Relaxed structures: ZnSe/Zn0.4375Mg0.5625S0.6875Te0.3125 on Zn0.4375Mg0.5625S0.6875Te0.3125(110)

Each layer is strained to the substrate's lattice, and an alloy is one quasirandom cell.

Bulk ZnSe, strained in its (110) plane (ZnSe), relaxed in r2SCAN+rVV10:
{"group": "Imm2", "cell": {"a": 3.932, "b": 4.077, "c": 5.766}, "sites": [["Se", "2b", 0, 0.5, 0.4968], ["Zn", "2a", 0, 0, 0.2532]]}

Bulk Zn0.4375Mg0.5625S0.6875Te0.3125, strained in its (110) plane (9 Mg, 11 S, 5 Te and 7 Zn atoms), relaxed in r2SCAN+rVV10:
32
Lattice="8.1544 0 0 0 11.532 0 0 0 8.1325" pbc="T T T"
S 1.957 4.54 1
Mg 4.11 5.745 1.022
Zn 8.126 5.787 1.009
S 1.913 9.995 1.044
S 6.215 9.971 0.992
Mg 4.081 11.202 1.004
S 6.219 4.407 1.054
Zn 8.113 11.401 1.093
Mg 1.817 2.947 2.823
S 8.07 1.43 2.915
Mg 6.147 8.423 2.853
Te 4.136 1.532 3.003
Zn 6.282 3.029 3.035
S 8.146 7.068 3.013
S 4.066 7.191 2.985
Mg 1.986 8.52 3.034
Mg 0.149 0.001 4.882
S 6.221 4.402 5.056
Te 2.022 4.487 5.104
Zn 8.023 5.904 5.112
Mg 4.326 5.986 5.108
S 1.973 9.907 5.073
Te 6.135 9.91 5.132
Mg 3.877 11.411 5.12
Zn 6.202 3.186 7.126
Mg 1.955 8.54 7.147
Te 0.025 1.493 7.181
Te 4.113 1.617 7.195
S 8.058 7.123 7.18
S 4.135 7.266 7.217
Zn 2.019 3.128 7.306
Zn 6.162 8.497 7.305

A superlattice of the two layers (18 Mg, 22 S, 32 Se, 10 Te and 46 Zn atoms), relaxed in r2SCAN:
128
Lattice="8.1544 0 0 0 11.532 0 0 0 31.9933" pbc="T T T"
Se 6.121 4.423 0.934
Zn 4.102 5.847 0.947
Zn 8.141 5.834 0.935
Se 2.049 10.068 0.996
Se 2.045 4.476 1.081
Se 6.13 10.027 1.055
Zn 8.151 11.45 1.067
Zn 4.106 11.453 1.114
Zn 6.121 2.902 2.903
Se 0.002 1.476 2.973
Se 4.088 1.474 3.014
Zn 2.046 2.888 2.973
Se 0.009 7.237 2.97
Se 4.089 7.239 2.984
Zn 2.049 8.638 2.992
Zn 6.129 8.626 3.051
Se 6.124 4.344 4.917
Zn 0.01 5.75 4.93
Zn 4.083 5.749 4.937
Zn 0.007 0.019 4.954
Zn 4.083 0.005 4.979
Se 2.045 4.344 4.959
Se 2.042 10.129 4.954
Se 6.126 10.137 4.979
Se 0.004 1.482 6.931
Se 4.083 1.485 6.935
Zn 2.042 2.883 6.931
Zn 6.122 2.894 6.911
Se 0.005 7.235 6.904
Se 4.082 7.237 6.908
Zn 2.041 8.647 6.921
Zn 6.123 8.642 6.928
Zn 0.001 0.005 8.894
Se 2.039 4.377 8.885
Se 6.121 4.369 8.895
Zn 0.001 5.785 8.886
Zn 4.082 5.777 8.884
Se 2.039 10.123 8.898
Se 6.12 10.124 8.891
Zn 4.081 11.527 8.881
Se 4.075 1.498 10.825
Zn 2.037 2.909 10.85
Se 0 1.496 10.861
Zn 6.115 2.913 10.884
Se -0.001 7.258 10.864
Se 4.077 7.252 10.858
Zn 2.039 8.667 10.882
Zn 6.114 8.658 10.86
Zn 4.072 0.04 12.782
Zn 8.153 0.023 12.822
Se 2.032 4.388 12.812
Zn 4.074 5.806 12.841
Zn 8.147 5.787 12.83
Se 6.112 10.149 12.812
Se 6.113 4.374 12.882
Se 2.035 10.138 12.864
Se 4.071 1.543 14.723
Se 8.152 1.464 14.819
Zn 2.005 2.924 14.78
Se 8.139 7.221 14.832
Se 4.071 7.293 14.809
Zn 6.141 8.674 14.769
Zn 6.143 2.92 14.892
Zn 1.988 8.679 14.859
S 1.948 4.385 16.626
Mg 4.063 11.309 16.571
S 6.193 10.065 16.655
S 6.209 4.31 16.823
Mg 4.081 5.626 16.787
Zn 8.14 5.689 16.785
S 1.922 10.061 16.777
Zn 8.12 11.465 16.752
Mg 1.81 2.917 18.542
Mg 6.138 8.429 18.465
S 8.065 1.416 18.625
Te 4.128 1.507 18.675
S 8.136 7.05 18.719
S 4.069 7.162 18.675
Mg 1.992 8.497 18.707
Zn 6.27 3.001 18.815
Mg 0.155 11.49 20.564
S 6.21 4.397 20.787
Te 2.015 4.474 20.798
Zn 8.018 5.902 20.826
Mg 4.314 5.978 20.809
S 1.977 9.871 20.755
Te 6.141 9.865 20.787
Mg 3.884 11.36 20.784
Zn 6.19 3.142 22.823
Mg 1.963 8.538 22.844
Te 0.016 1.455 22.854
Te 4.105 1.568 22.869
S 8.064 7.123 22.882
S 4.127 7.248 22.913
Zn 2.014 3.08 22.988
Zn 6.153 8.487 22.99
S 1.955 4.499 24.813
Mg 4.103 5.711 24.837
Zn 8.126 5.762 24.825
S 6.207 9.956 24.814
Mg 4.085 11.203 24.85
S 6.21 4.38 24.857
S 1.922 9.986 24.861
Zn 8.112 11.382 24.913
Mg 1.812 2.922 26.648
S 8.068 1.405 26.731
Mg 6.146 8.405 26.672
Zn 6.271 2.999 26.821
S 8.148 7.048 26.817
S 4.07 7.161 26.795
Mg 1.995 8.485 26.822
Te 4.125 1.498 26.875
Mg 0.153 11.504 28.697
S 6.22 4.388 28.805
Te 2.017 4.453 28.931
Mg 4.314 5.936 28.908
Zn 8.028 5.893 28.923
S 1.97 9.869 28.851
Te 6.147 9.867 28.961
Mg 3.882 11.335 28.981
Zn 6.16 3.133 30.814
Mg 2.007 8.512 30.918
Te 0.01 1.484 30.971
S 8.081 7.14 30.967
S 4.139 7.204 31.025
Te 4.111 1.53 31.063
Zn 2.039 3.06 31.116
Zn 6.138 8.458 31.152
